Relaxed structures: amorphous SiO2/HfO2 with an oxide layer of 75% Lu and 25% Nd

Each slab has the added oxide between SiO2 below and HfO2 above. Learned potentials melted, quenched and relaxed it. DFT then relaxed only its middle, for up to 12 steps.

A slab (Hf24Lu6Nd2O108Si24), relaxed in r2SCAN:
164
Lattice="10.5 0 0 0 10.5 0 0 0 29" pbc="T T F"
O 0.8 4.905 5.131
O 2.121 7.28 5.115
O 3.674 9.359 5.42
O 4.831 1.484 5.524
O 0.813 2.128 5.476
O 10.127 7.461 5.486
O 3.021 3.514 5.592
Si 0.868 6.426 5.699
O 6.137 9.443 5.755
Si 1.425 3.586 5.879
O 0.05 10.174 5.889
Si 4.831 10.38 5.999
Si 3.241 7.932 6.087
Si 4.372 2.923 6.28
O 5.405 4.219 6.265
O 4.287 6.705 6.271
Si 9.913 8.779 6.439
O 6.742 6.724 6.508
Si 0.687 0.964 6.626
O 8.355 8.876 6.669
Si 6.857 8.357 6.751
Si 5.452 5.758 6.878
O 1.055 6.288 7.317
O 2.126 0.716 7.369
O 1.073 3.748 7.455
O 2.691 8.242 7.604
O 4.603 10.493 7.591
O 10.264 1.556 7.85
O 4.023 2.496 7.823
O 0.096 8.623 7.902
Si 3.498 0.993 8.221
Si 1.317 7.613 8.207
O 6.269 8.581 8.237
O 5.309 5.519 8.485
Si 0.381 2.865 8.609
O 9.744 3.739 9.384
O 8.588 7.999 9.643
O 1.445 2.454 9.736
Si 6.98 8.358 9.713
O 3.309 0.634 9.755
O 0.977 7.388 9.771
Si 5.974 5.505 9.961
O 7.415 4.723 10.072
O 6.206 7.069 10.409
Si 9.956 7.533 10.464
Si 2.123 1.309 10.643
Si 8.993 4.543 10.576
O 6.584 9.508 10.71
O 9.655 5.992 10.864
O 1.098 0.178 11.078
O 5.094 4.998 11.195
O 5.797 2.185 11.432
O 10.177 8.539 11.703
O 9.063 0.447 11.81
O 2.925 2.086 11.794
Lu 7.011 0.45 12.043
O 8.872 3.809 12.012
Si 10.403 10.139 12.065
Si 4.442 1.967 12.33
Lu 6.737 3.88 12.486
Lu 5.029 6.75 12.645
O 4.708 0.513 12.95
O 4.541 3.305 13.315
O 6.725 5.814 13.275
O 0.522 10.28 13.546
O 3.526 5.741 13.851
O 7.211 0.032 14.17
O 2.059 3.37 14.227
Si 3.471 4.165 14.228
O 6.959 2.646 14.293
Nd 10.257 3.883 14.373
O 5.4 7.901 14.416
O 9.401 1.86 14.538
O 9.558 6.291 14.609
Si 7.914 1.379 14.828
O 2.596 9.177 14.754
Lu 4.927 10.051 14.831
Si 1.12 9.848 14.985
Lu 7.372 6.728 15.055
O 0.073 8.694 15.536
O 3.954 3.971 15.779
Si 10.127 7.161 15.889
Nd 3.294 7.372 15.996
O 1.208 0.599 16.067
O 4.255 1.317 16.055
O 7.104 5.052 16.162
Lu 5.906 2.934 16.314
O 7.528 1.278 16.4
Hf 2.411 2.495 16.379
O 0.751 3.701 16.447
O 1.004 6.475 16.457
O 4.478 9.112 16.699
O 8.826 7.078 16.89
O 2.597 3.76 18.035
O 2.273 9.2 18.046
Hf 4.337 0.03 18.074
O 2.587 1.287 18.134
O 9.633 1.6 18.109
O 6.236 3.936 18.141
Hf 1.018 5.106 18.051
O 6.407 9.435 18.136
O 5.868 1.402 18.21
O 9.515 4.551 18.221
Hf 7.655 5.43 18.172
O 9.519 9.564 18.171
Hf 7.838 0.433 18.326
O 2.996 6.321 18.299
Hf 0.722 0.273 18.367
O 5.686 6.477 18.395
Si 4.349 5.946 19.18
O 0.631 7.003 19.297
O 7.897 7.061 19.491
Hf 9.542 2.998 19.631
Hf 6.034 2.804 19.746
Hf 2.379 8.102 19.655
Hf 9.518 8.243 19.667
Hf 6.144 8.25 19.669
Hf 2.536 2.716 19.763
O 0.788 1.689 19.913
O 7.824 1.786 19.854
O 4.325 9.587 19.9
O 0.893 4.282 20.015
O 4.353 4.544 20.01
O 4.274 1.895 20.118
O 7.789 4.346 20.103
O 0.804 9.521 20.126
O 7.83 9.578 20.178
O 4.245 7.151 20.26
O 9.558 3.248 21.768
O 2.559 3.252 21.764
O 6.056 3.254 21.766
O 2.558 8.5 21.78
O 6.056 8.501 21.78
O 9.557 8.497 21.778
O 2.558 0.526 21.967
O 6.061 0.526 21.969
O 9.559 0.521 21.972
O 2.558 5.778 21.965
O 6.063 5.778 21.97
O 9.56 5.776 21.965
Hf 0.809 4.663 22.25
Hf 4.309 4.666 22.25
Hf 7.811 4.664 22.253
Hf 0.81 9.912 22.263
Hf 4.309 9.913 22.263
Hf 7.808 9.911 22.265
Hf 2.56 2.002 23.349
Hf 6.059 2.002 23.35
Hf 9.56 1.997 23.352
Hf 2.559 7.245 23.359
Hf 6.061 7.247 23.361
Hf 9.56 7.244 23.359
O 0.812 3.292 23.721
O 4.305 3.294 23.721
O 7.805 3.291 23.723
O 0.809 8.539 23.735
O 4.308 8.539 23.735
O 7.804 8.538 23.736
O 0.809 0.854 23.782
O 4.309 0.855 23.78
O 7.809 0.853 23.785
O 0.808 6.098 23.781
O 4.309 6.099 23.779
O 7.814 6.098 23.783

A slab (Hf24Lu6Nd2O108Si24), relaxed in r2SCAN:
164
Lattice="10.5 0 0 0 10.5 0 0 0 29" pbc="T T F"
O 8.537 1.519 5.195
O 7.627 9.33 5.231
O 7.318 6.586 5.297
O 9.685 7.836 5.427
O 0.241 3.421 5.538
O 8.149 4.062 5.47
O 1.026 5.926 5.701
O 5.529 4.662 5.842
Si 7.677 0.293 5.926
Si 9.214 2.897 5.854
Si 8.112 7.9 5.861
Si 7.079 5.138 6.031
O 2.837 4.144 6.089
Si 1.261 4.443 6.339
Si 0.442 7.311 6.28
O 6.146 0.677 6.359
O 1.574 8.473 6.546
Si 4.309 4.074 6.767
O 4.557 2.524 7.08
O 8.451 0.153 7.343
O 9.367 2.627 7.452
O 7.882 7.853 7.482
O 7.405 5.312 7.623
Si 5.653 1.527 7.678
O 10.353 6.924 7.731
O 3.285 7.091 7.843
Si 2.449 8.462 7.929
O 0.984 4.418 7.958
Si 8.473 1.536 8.212
O 4.376 4.827 8.202
O 7.002 2.208 8.282
O 3.362 9.729 8.277
Si 7.291 6.694 8.471
O 5.745 7.101 8.62
Si 4.351 6.326 8.778
O 9.835 9.26 8.858
O 5.205 0.708 8.974
Si 10.482 7.806 9.079
O 1.571 8.146 9.317
Si 0.686 4.132 9.529
O 9.564 4.358 9.59
Si 3.985 10.426 9.637
O 8.959 1.174 9.693
O 1.009 2.546 9.723
O 7.663 6.168 9.977
Si 9.663 10.3 10.082
O 3.031 1.033 10.39
O 4.112 6.291 10.374
O 9.82 7.183 10.414
O 0.669 0.097 10.57
Si 8.467 4.897 10.593
O 1.359 4.929 10.729
O 4.279 9.284 10.683
Si 1.524 1.452 10.756
O 7.52 3.642 11.133
O 8.828 9.52 11.222
Lu 2.635 8.431 11.631
Si 9.542 8.144 11.735
Si 4.315 5.846 11.931
O 0.566 8.455 12.125
O 9.096 5.051 12.179
O 1.232 1.868 12.316
O 3.929 4.294 12.273
Si 8.262 3.632 12.61
O 3.103 6.675 12.636
O 5.713 6.087 12.741
O 9.243 2.385 12.876
Nd 1.632 4.714 13.056
O 8.839 7.754 13.122
Si 0.093 1.725 13.541
O 2.665 9.447 13.505
O 7.324 4.016 13.829
Lu 5.188 4.186 14.002
Lu 7.497 6.376 14.134
O 10.178 0.264 14.2
Lu 0.398 8.504 14.236
O 0.922 6.475 14.362
O 0.77 2.638 14.668
O 3.203 4.841 15.048
Si 3.129 9.389 15.039
O 6.705 0.712 15.301
O 4.573 2.669 15.301
O 4.092 8.099 15.383
O 7.043 8.129 15.434
Lu 8.349 9.988 15.469
O 3.534 0.284 15.737
O 6.04 5.529 15.791
O 8.79 5.8 15.79
O 1.778 8.909 15.814
Lu 2.365 6.683 15.879
O 9.663 8.251 16.109
Hf 5.275 1.131 16.412
Nd 1.129 1.166 16.576
Hf 5.618 7.664 16.648
Si 9.7 6.757 16.743
Hf 3.954 4.012 16.762
O 9.299 0.39 17.096
O 8.508 3.427 17.159
O 0.73 6.38 17.261
O 3.745 5.997 17.402
Hf 7.509 5.091 17.456
O 5.434 9.654 17.477
O 2.792 2.753 17.643
O 5.559 2.953 17.552
O 0.383 2.56 18.195
O 8.979 6.398 18.18
O 0.964 9.9 18.216
O 6.022 6.518 18.259
Hf 9.476 9.934 18.843
Hf 8.986 2.757 18.931
O 7.75 9.023 18.988
O 7.397 1.384 19.08
O 7.487 4.127 19.343
O 2.276 4.978 19.441
Hf 0.646 6.255 19.397
Hf 4.116 6.312 19.367
O 2.402 7.561 19.418
Hf 6.056 9.807 19.449
Hf 5.963 2.786 19.532
Hf 1.736 2.937 19.54
O 2.328 1.03 19.845
Hf 1.927 9.557 19.835
O 10.255 4.403 19.943
O 10.417 8.227 19.942
O 4.988 1.018 19.962
O 9.842 0.999 20.012
O 4.762 4.457 19.957
O 4.827 8.235 19.969
O 0.913 2.793 21.626
O 6.16 2.798 21.605
O 0.911 6.298 21.628
O 6.159 6.302 21.607
O 0.913 9.8 21.627
O 6.158 9.809 21.603
O 3.631 2.8 21.809
O 8.886 2.795 21.813
O 3.629 6.302 21.805
O 8.886 6.298 21.816
O 3.629 9.801 21.807
O 8.885 9.797 21.811
Hf 10.003 1.046 22.108
Hf 4.748 1.051 22.088
Hf 10 4.546 22.11
Hf 4.747 4.551 22.088
Hf 10.002 8.049 22.11
Hf 4.746 8.053 22.086
Hf 2.168 2.797 23.207
Hf 7.408 2.796 23.194
Hf 2.168 6.299 23.208
Hf 7.409 6.299 23.195
Hf 2.168 9.799 23.208
Hf 7.409 9.8 23.192
O 3.317 1.048 23.625
O 8.558 1.046 23.627
O 0.872 1.051 23.585
O 6.116 1.055 23.564
O 0.871 4.548 23.584
O 8.555 4.546 23.626
O 3.315 4.551 23.623
O 6.115 4.553 23.562
O 3.316 8.049 23.624
O 8.556 8.049 23.628
O 0.872 8.05 23.585
O 6.116 8.058 23.557

A slab (Hf24Lu6Nd2O108Si24), relaxed in r2SCAN:
164
Lattice="10.5 0 0 0 10.5 0 0 0 29" pbc="T T F"
O 0.289 7.352 5.178
O 8.168 8.371 5.177
O 7.539 0.433 5.336
O 5.524 9.154 5.308
O 8.546 5.795 5.386
O 2.95 8.216 5.383
O 7.878 3.098 5.712
Si 9.219 7.242 5.711
Si 7.068 9.426 5.778
O 3.415 0.221 6.038
Si 4.06 9.236 6.037
O 9.895 1.526 6.105
O 10.325 4.081 6.083
Si 1.636 7.568 6.104
Si 8.265 1.59 6.213
O 1.94 2.366 6.232
Si 8.732 4.411 6.205
Si 0.412 2.685 6.648
O 2.099 6.208 6.877
Si 2.875 1.327 7.082
O 9.375 7.399 7.328
O 1.203 8.597 7.294
O 7.112 9.356 7.41
O 6.273 6.71 7.608
O 4.313 8.902 7.589
O 4.19 2.051 7.728
O 8.316 4.594 7.748
O 7.849 1.303 7.792
O 9.588 9.929 8.042
Si 10.303 8.498 8.092
O 1.874 0.763 8.272
O 0.317 2.795 8.277
O 5.764 4.244 8.277
O 3.12 4.274 8.302
Si 6.927 5.35 8.345
Si 2.657 5.803 8.352
Si 5.128 7.675 8.358
Si 8.041 10.284 8.378
Si 4.426 3.384 8.631
O 3.954 6.67 8.808
Si 1 1.749 9.286
O 1.485 5.919 9.448
O 10.429 8.009 9.612
O 5.777 8.114 9.793
O 7.091 5.82 9.905
O 7.911 10.314 9.976
O 4.999 2.779 10.062
O 10.277 1.165 10.211
O 2.081 2.45 10.261
Si 0.475 6.706 10.448
Si 8.767 0.923 10.849
Si 6.273 6.937 10.817
O 7.735 2.221 10.86
O 9.84 5.832 11.133
Si 6.153 2.531 11.189
O 4.909 6.165 11.415
O 1.349 7.358 11.662
Si 2.349 2.676 11.856
O 3.421 3.932 12.018
O 5.595 1.303 12.056
O 6.116 3.91 12.112
O 7.146 7.398 12.06
O 9.159 0.32 12.292
Si 4.753 4.807 12.277
O 2.679 1.264 12.566
O 0.979 3.136 12.589
Lu 8.602 5.995 12.805
Lu 0.698 0.644 13.178
Si 0.841 7.677 13.185
O 9.729 7.765 13.415
O 5.352 9.535 13.372
Si 5.645 0.604 13.504
O 1.526 9.135 13.455
O 4.651 5.338 13.828
Lu 8.293 9.516 13.946
Nd 3.684 8.192 14.002
O 1.636 6.56 14.093
O 7.111 0.846 14.197
O 9.643 4.753 14.224
Lu 1.184 4.367 14.325
O 4.762 1.364 14.651
O 1.199 1.854 14.927
O 7.402 6.165 14.886
O 9.829 0.115 14.983
O 3.247 3.463 15.106
Si 4.527 4.468 15.216
O 2.998 9.946 15.581
Hf 3.006 1.468 15.666
O 5.891 3.783 15.727
O 7.478 9.07 15.83
O 4.84 8.041 16.025
Lu 6.513 1.828 16.083
Lu 8.737 4.766 16.071
Hf 10.228 1.438 16.324
O 8.578 2.591 16.349
O 3.999 5.522 16.303
Hf 6.832 7.351 16.282
O 0.496 4 16.477
Hf 4.022 9.37 17.195
O 4.678 0.83 17.282
O 8.502 6.717 17.309
O 1.73 1.275 17.416
O 9.346 0.627 18.031
O 5.731 6.442 18.028
O 2.144 6.121 18.073
Hf 3.967 5.272 18.224
Hf 0.883 4.46 18.34
O 6.524 2.322 18.355
O 9.303 4.651 18.41
O 2.71 8.859 18.561
O 2.905 3.586 18.682
O 5.482 9.291 18.764
Hf 5.626 0.805 19.222
Hf 9.046 6.586 19.218
O 10.484 8.211 19.189
Nd 8.603 2.646 19.327
Hf 1.995 1.624 19.367
O 7.852 8.334 19.439
O 0.458 2.889 19.451
Hf 9.289 9.83 19.488
Hf 1.874 7.447 19.568
Hf 5.995 7.496 19.646
O 3.801 0.851 20.023
O 0.444 5.849 19.993
O 3.936 6.402 19.967
O 0.494 0.349 20.093
O 7.52 0.488 20.063
O 7.341 5.899 20.09
O 2.153 1.935 21.677
O 5.65 1.931 21.675
O 9.153 1.929 21.675
O 2.146 7.183 21.671
O 5.652 7.18 21.673
O 9.155 7.18 21.673
O 2.151 4.656 21.866
O 5.653 4.655 21.867
O 9.152 4.652 21.862
O 2.153 9.908 21.867
O 5.652 9.905 21.865
O 9.152 9.904 21.864
Hf 0.403 0.524 22.158
Hf 3.903 0.525 22.159
Hf 7.403 0.522 22.157
Hf 0.401 5.774 22.155
Hf 3.902 5.772 22.154
Hf 7.404 5.771 22.155
Hf 2.152 3.189 23.259
Hf 5.652 3.187 23.258
Hf 9.152 3.187 23.257
Hf 2.151 8.437 23.255
Hf 5.652 8.437 23.255
Hf 9.152 8.436 23.256
O 0.402 1.897 23.63
O 3.903 1.897 23.632
O 7.402 1.896 23.627
O 0.402 7.146 23.629
O 3.898 7.147 23.622
O 7.404 7.146 23.625
O 0.4 4.338 23.684
O 3.901 4.339 23.684
O 7.404 4.338 23.685
O 0.401 9.588 23.685
O 3.902 9.587 23.684
O 7.401 9.587 23.684

A slab (Hf24Lu6Nd2O108Si24), relaxed in r2SCAN:
164
Lattice="10.5 0 0 0 10.5 0 0 0 29" pbc="T T F"
O 8.62 4.161 5.13
O 5.714 4.137 5.322
O 0.747 5.16 5.288
O 2.702 7.331 5.415
O 5.277 7.773 5.602
O 3.892 2.138 5.75
O 7.341 6.293 5.739
Si 7.195 4.681 5.8
Si 10.064 4.243 5.949
O 3.81 9.864 5.927
O 3.202 4.806 6.038
Si 2.022 5.938 6.005
Si 4.367 3.67 6.173
Si 3.845 8.242 6.17
O 0.061 2.708 6.299
O 7.486 8.92 6.388
Si 6.628 7.547 6.455
O 9.301 0.423 6.568
Si 3.911 0.792 6.708
Si 8.727 9.537 7.219
O 7.202 4.192 7.338
O 9.757 8.275 7.301
Si 9.943 1.676 7.423
O 9.688 4.899 7.401
O 1.394 6.51 7.387
O 2.667 0.768 7.718
O 5.21 1.019 7.704
O 4.679 3.568 7.762
O 3.847 7.892 7.774
O 6.277 7.185 8.022
Si 0.535 7.675 8.108
Si 8.517 4.153 8.258
O 8.979 2.593 8.374
O 1.433 8.998 8.351
O 0.371 0.977 8.554
Si 5.148 2.332 8.69
O 8.257 10.079 8.669
Si 1.675 0.043 8.755
Si 4.896 7.31 8.88
O 10.396 6.993 9.39
O 8.364 5.157 9.541
O 6.426 2.148 9.684
O 3.85 2.287 9.704
O 5.645 8.654 9.694
O 4.285 6.152 9.762
Si 7.242 9.156 9.783
Si 9.055 6.522 10.14
O 2.344 0.219 10.245
O 8.083 7.822 10.255
O 1.899 5.672 10.837
Si 3.376 1.324 10.935
Si 6.388 1.19 11.025
O 7.239 10.296 10.961
Si 3.507 5.684 11.142
O 4.874 0.742 11.407
O 9.72 6.122 11.565
Si 0.601 5.242 11.716
O 0.291 3.689 11.793
O 4.087 4.349 11.764
O 7.062 2.095 12.188
O 3.814 6.865 12.232
O 2.801 1.951 12.3
O 6.362 7.344 13.013
O 1.039 5.62 13.276
Si 4.931 6.751 13.39
Lu 4.048 3.22 13.506
Si 7.549 2.057 13.729
Lu 0.361 3.185 13.822
O 8.511 3.309 14.094
Nd 7.807 8.644 14.118
O 8.196 0.662 14.202
O 5.007 5.3 14.225
O 6.054 2.186 14.535
Si 0.406 6.153 14.644
O 9.777 7.273 14.599
O 4.379 7.571 14.719
O 2.386 3.612 14.839
O 0.382 1.512 15.132
O 3.862 1.106 15.251
O 10.398 4.762 15.412
O 5.965 10.074 15.515
O 1.872 9.612 15.615
Si 5.459 1.122 15.657
O 1.582 6.571 15.704
Lu 3.922 9.256 15.845
Lu 8.183 4.673 15.923
O 7.085 6.967 15.963
Hf 5.253 6.222 16.139
O 8.721 9.287 16.109
Hf 1.963 1.06 16.211
Lu 9.116 0.916 16.295
O 6.068 4.456 16.602
Hf 2.05 4.7 16.559
Nd 0.218 8.396 16.653
O 8.106 2.687 16.775
O 5.665 1.545 17.2
O 1.748 2.822 17.369
O 3.737 5.412 17.396
O 4.834 8.036 17.363
O 0.546 0.23 17.563
Lu 7.183 8.83 17.583
O 3.474 0.068 17.697
O 8.16 0.184 18.148
Hf 6.673 3.236 18.143
O 8.141 4.803 18.112
O 1.048 5.148 18.274
O 8.513 7.579 18.565
O 4.554 3.155 18.717
O 1.004 8.189 18.809
Hf 4.528 1.131 19.069
Hf 1.223 3.093 19.31
Hf 4.433 5.067 19.421
O 5.832 6.752 19.399
Hf 4.452 8.254 19.386
Hf 1.198 10.219 19.4
O 9.917 2.279 19.455
O 2.367 1.483 19.612
O 6.578 1.766 19.617
Hf 7.964 6.03 19.598
O 5.774 9.757 19.612
Hf 8.437 1.028 19.847
Hf 1.121 6.466 19.806
O 3.143 6.714 19.787
O 6.385 4.458 20.013
O 2.63 4.332 20.145
O 2.96 9.507 20.132
O 9.857 5.461 20.24
O 9.857 10.015 20.177
O 1.072 2.888 21.7
O 4.57 2.893 21.697
O 8.079 2.888 21.699
O 1.075 8.137 21.707
O 4.574 8.142 21.705
O 8.083 8.136 21.708
O 1.071 0.165 21.903
O 4.572 0.167 21.897
O 8.075 0.163 21.901
O 1.073 5.415 21.9
O 4.575 5.42 21.892
O 8.075 5.416 21.897
Hf 2.824 4.305 22.181
Hf 6.324 4.306 22.18
Hf 9.824 4.303 22.185
Hf 2.821 9.553 22.19
Hf 6.322 9.554 22.189
Hf 9.824 9.551 22.194
Hf 1.071 1.642 23.288
Hf 4.571 1.643 23.282
Hf 8.073 1.64 23.286
Hf 1.075 6.888 23.292
Hf 4.576 6.889 23.287
Hf 8.077 6.887 23.291
O 2.822 0.497 23.712
O 6.32 0.496 23.71
O 9.821 0.495 23.716
O 2.821 2.938 23.656
O 6.32 2.937 23.651
O 9.822 2.936 23.661
O 2.828 5.742 23.709
O 6.324 5.743 23.708
O 9.823 5.741 23.713
O 2.823 8.185 23.664
O 6.326 8.185 23.661
O 9.827 8.183 23.67

A slab (Hf24Lu6Nd2O108Si24), relaxed in r2SCAN:
164
Lattice="10.5 0 0 0 10.5 0 0 0 29" pbc="T T F"
O 6.755 5.609 5.261
O 3.919 6.022 5.251
O 9.316 6.219 5.268
O 10.026 8.776 5.267
O 8.464 3.611 5.435
O 1.366 6.71 5.434
O 8.96 0.891 5.65
Si 8.218 5.173 5.834
Si 10.4 7.28 5.835
O 2.693 2.35 5.948
Si 5.292 5.45 5.934
O 5.055 3.831 6.002
O 0.951 0.298 6.115
Si 9.948 10.167 6.117
Si 2.692 6.386 6.285
Si 8.991 2.382 6.354
O 4.995 1.237 6.642
Si 4.161 2.634 6.62
O 0.071 2.704 6.627
Si 1.38 1.749 6.713
O 3.12 7.67 7.179
O 5.401 6.365 7.301
O 5.299 9.043 7.253
O 2.547 5.173 7.378
O 8.339 5.241 7.453
O 10.437 7.407 7.466
O 9.418 9.768 7.616
O 8.08 2.36 7.708
Si 5.199 0.071 7.768
Si 4.609 7.704 7.836
O 3.86 3.095 8.142
O 1.715 1.569 8.277
O 6.625 0.3 8.476
Si 9.597 8.398 8.466
O 3.906 0.121 8.747
Si 3.162 4.442 8.706
O 8.208 7.57 8.735
Si 8.342 5.941 8.894
Si 7.286 1.746 8.97
O 6.151 2.886 9.317
Si 2.739 1.016 9.389
O 9.768 5.484 9.479
O 4.699 7.827 9.473
O 1.806 4.363 9.587
O 4.431 4.988 9.579
O 7.097 5.351 9.755
O 10.412 8.585 9.833
Si 5.861 4.311 10.056
O 8.026 1.457 10.362
Si 0.54 5.009 10.362
O 3.123 2.201 10.494
O 2.149 0.08 10.651
Si 5.203 8.383 10.921
O 1.086 6.411 11.001
O 5.415 9.949 11.081
Si 0.19 7.735 11.209
O 6.66 7.713 11.341
O 10.482 3.99 11.458
Si 2.608 1.237 11.731
O 5.83 4.092 11.661
O 9.19 7.25 11.727
Lu 6.805 0.729 11.866
O 4.169 7.89 12.106
Si 7.946 8.128 12.269
O 0.829 8.697 12.285
O 8.341 9.708 12.418
O 1.32 1.57 12.697
O 3.858 1.254 12.782
Lu 0.048 10.311 13.152
Nd 6.801 5.193 13.311
Lu 0.084 3.435 13.362
O 2.428 4.28 13.502
O 7.519 7.525 13.721
Si 3.868 7.602 13.652
O 2.368 7.022 13.822
O 6.843 1.467 13.871
Hf 3.689 2.826 13.997
O 8.394 3.661 14.003
O 4.944 6.5 14.241
O 9.502 1.411 14.343
O 0.259 5.312 14.325
Si 1.814 5.587 14.36
Si 8.046 2.194 14.599
O 5.236 3.809 14.641
O 4.169 8.802 14.764
O 0.658 9.781 15.174
Lu 6.33 8.093 15.347
O 2.733 2.365 15.61
O 2.467 5.509 15.852
O 6.802 6.069 16.046
Lu 4.717 5.228 16.084
Lu 9.663 0.227 16.225
O 7.805 9.46 16.213
O 8.055 2.118 16.258
Nd 2.58 9.22 16.501
O 3.761 7.101 17.391
O 3.638 0.626 17.455
O 0.848 0.994 17.52
Hf 2.483 2.336 17.561
O 3.551 4.174 17.665
O 6.054 4.18 17.734
O 1.091 7.601 17.663
O 6.117 7.87 17.714
O 1.006 4.027 17.784
Hf 2.169 5.817 17.905
Hf 7.279 5.978 17.974
O 6.477 0.706 18.073
Hf 7.381 2.604 18.114
Hf 7.423 9.35 18.173
O 8.576 4.494 18.336
O 9.367 9.856 18.403
O 8.544 7.441 18.628
O 9.075 2.143 19.113
Hf 4.734 0.524 19.212
Hf 4.657 7.607 19.246
Hf 10.407 7.827 19.218
O 3.671 9.294 19.213
O 3.697 2.314 19.349
Hf 10.26 3.975 19.292
Hf 0.041 0.716 19.357
Hf 4.715 4.112 19.37
O 3.469 5.869 19.581
O 0.641 5.909 19.651
O 6.127 5.932 19.695
O 1.043 2.427 19.845
O 6.22 2.601 19.822
O 6.183 9.359 19.844
O 0.927 9.444 19.867
O 4.975 0.668 21.454
O 10.226 0.673 21.452
O 4.979 4.169 21.455
O 10.229 4.174 21.453
O 4.981 7.674 21.457
O 10.232 7.666 21.455
O 2.25 0.668 21.648
O 2.254 4.169 21.65
O 7.504 4.17 21.649
O 2.259 7.668 21.648
O 7.5 0.669 21.651
O 7.506 7.667 21.65
Hf 1.136 2.419 21.935
Hf 6.386 2.42 21.938
Hf 1.138 5.92 21.939
Hf 6.39 5.918 21.939
Hf 1.139 9.417 21.935
Hf 6.387 9.417 21.939
Hf 3.721 0.667 23.037
Hf 8.971 0.669 23.036
Hf 3.721 4.166 23.038
Hf 8.973 4.169 23.038
Hf 3.725 7.667 23.04
Hf 8.975 7.668 23.039
O 5.013 2.418 23.407
O 10.263 2.421 23.404
O 5.016 5.916 23.408
O 10.267 5.918 23.41
O 5.016 9.419 23.412
O 10.265 9.421 23.403
O 2.572 2.416 23.465
O 7.823 2.421 23.466
O 2.575 5.919 23.468
O 7.826 5.918 23.468
O 2.574 9.417 23.464
O 7.825 9.417 23.465

A slab (Hf24Lu6Nd2O108Si24), relaxed in r2SCAN:
164
Lattice="10.5 0 0 0 10.5 0 0 0 29" pbc="T T F"
O 10.116 6.56 5.236
O 10.09 9.16 5.166
O 9.346 1.275 5.25
O 9.196 4.045 5.382
O 2.081 8.043 5.476
Si 0.441 7.893 5.747
O 7.469 5.895 5.916
Si 9.2 10.285 5.942
Si 9.087 5.543 6.027
O 7.614 9.796 6.038
O 4.703 9.292 6.066
O 5.853 1.203 6.232
Si 9.341 2.633 6.171
O 4.55 5.86 6.223
Si 3.198 8.731 6.548
Si 6.062 10.117 6.577
O 5.995 3.833 6.693
Si 6.083 5.442 6.689
O 0.166 2.857 7.073
O 2.293 9.936 7.142
Si 6.465 2.39 7.175
O 8.076 2.392 7.151
O 10.027 10.475 7.347
Si 3.392 6.002 7.424
O 0.282 7.858 7.389
O 1.754 5.787 7.49
O 9.614 5.577 7.604
O 3.493 7.612 7.7
Si 1.002 10.329 8.042
O 6.267 6.156 8.132
Si 0.398 6.431 8.199
O 6.15 9.936 8.194
O 3.85 4.76 8.394
O 1.461 1.271 8.623
Si 0.568 2.601 8.615
O 6.029 2.026 8.693
O 3.856 0.172 9.101
Si 5.424 0.551 9.247
O 8.113 7.959 9.165
O 1.533 3.646 9.378
Si 7.189 6.6 9.395
O 1.406 9.51 9.435
O 9.738 2.391 9.504
Si 3.034 4.233 9.725
O 0.602 6.641 9.74
O 8.062 5.414 9.985
Si 2.929 9.647 10.027
O 9.476 10.204 9.956
O 3.524 8.186 10.167
O 4.102 3.217 10.432
Si 8.684 8.877 10.396
Si 9.646 1.185 10.63
O 6.238 6.996 10.722
O 5.568 0.461 10.913
O 2.518 5.148 10.948
O 8.125 1.28 11.191
Si 0.277 6.878 11.312
O 9.604 7.972 11.363
O 7.471 9.186 11.432
O 6.551 3.405 11.579
O 3.115 10.284 11.569
O 0.292 1.562 11.665
Si 4.938 3.661 11.759
O 10.113 5.497 11.831
Lu 3.491 6.917 11.77
Lu 0.692 3.668 11.921
Lu 7.988 5.356 12.045
Si 6.533 8.006 11.998
Si 4.64 10.276 12.13
Si 7.616 2.34 12.22
O 4.828 5.175 12.257
O 1.402 7.282 12.374
O 5.101 8.676 12.356
O 8.86 3.361 12.582
O 4.38 2.845 13.04
O 7.18 7.098 13.166
O 4.827 0.315 13.637
O 7.125 1.839 13.665
O 1.441 4.355 13.741
O 3.515 6.699 13.895
Lu 3.447 4.508 14.149
O 9.01 5.352 14.468
Hf 5.288 1.926 14.732
Lu 8.456 3.348 14.755
Nd 0.674 6.453 14.79
O 6.387 3.838 15.281
Si 3.876 7.029 15.43
Lu 7.601 6.587 15.479
O 5.479 7.245 15.637
O 9.337 7.845 15.632
O 3.747 2.997 15.738
O 3.083 8.353 15.858
O 2.95 5.708 16
O 9.689 2.619 16.15
O 6.054 1.485 16.49
Nd 6.004 9.345 16.956
O 8.007 4.957 17.243
O 0.927 7.331 17.195
Hf 6.166 3.517 17.308
O 8.232 10.186 17.356
O 3.968 10.364 17.377
Hf 2.967 3.787 17.493
O 0.919 4.519 17.534
O 4.722 5.006 17.506
Hf 9.632 8.63 17.461
O 0.853 9.894 17.535
O 7.574 7.591 17.629
Hf 9.579 3.547 17.817
Hf 2.626 8.755 17.756
O 4.661 7.968 18.226
O 2.287 2.035 18.389
O 7.626 2.701 18.413
O 4.661 2.781 18.469
Hf 0.914 6.142 18.888
Hf 0.905 0.727 19.034
Hf 8.068 0.819 18.981
Hf 4.225 0.943 18.974
O 9.903 2.024 19.02
Hf 8.002 6.164 18.98
Hf 4.365 6.226 19.066
O 9.71 7.354 19.055
O 2.504 7.342 19.223
O 6.134 0.039 19.294
O 2.743 4.86 19.38
O 9.619 4.897 19.486
O 6.223 5.302 19.522
O 9.645 10.066 19.548
O 2.646 10.139 19.553
O 0.914 0.866 21.154
O 4.425 0.861 21.158
O 7.925 0.865 21.156
O 0.909 6.113 21.151
O 4.425 6.11 21.153
O 7.913 6.116 21.154
O 0.914 3.59 21.345
O 4.417 3.584 21.343
O 7.915 3.589 21.347
O 0.919 8.84 21.34
O 4.422 8.837 21.346
O 7.92 8.838 21.351
Hf 2.666 4.703 21.632
Hf 6.166 4.707 21.637
Hf 9.663 4.708 21.635
Hf 2.67 9.956 21.637
Hf 6.173 9.956 21.64
Hf 9.67 9.96 21.638
Hf 0.915 2.123 22.736
Hf 4.418 2.122 22.737
Hf 7.917 2.122 22.737
Hf 0.916 7.373 22.731
Hf 4.419 7.37 22.735
Hf 7.919 7.37 22.738
O 2.667 0.831 23.105
O 6.174 0.832 23.109
O 9.67 0.832 23.111
O 2.667 6.08 23.097
O 6.168 6.081 23.11
O 9.664 6.082 23.107
O 2.666 3.272 23.162
O 6.163 3.273 23.166
O 9.665 3.274 23.164
O 2.667 8.52 23.163
O 6.167 8.522 23.168
O 9.673 8.523 23.164
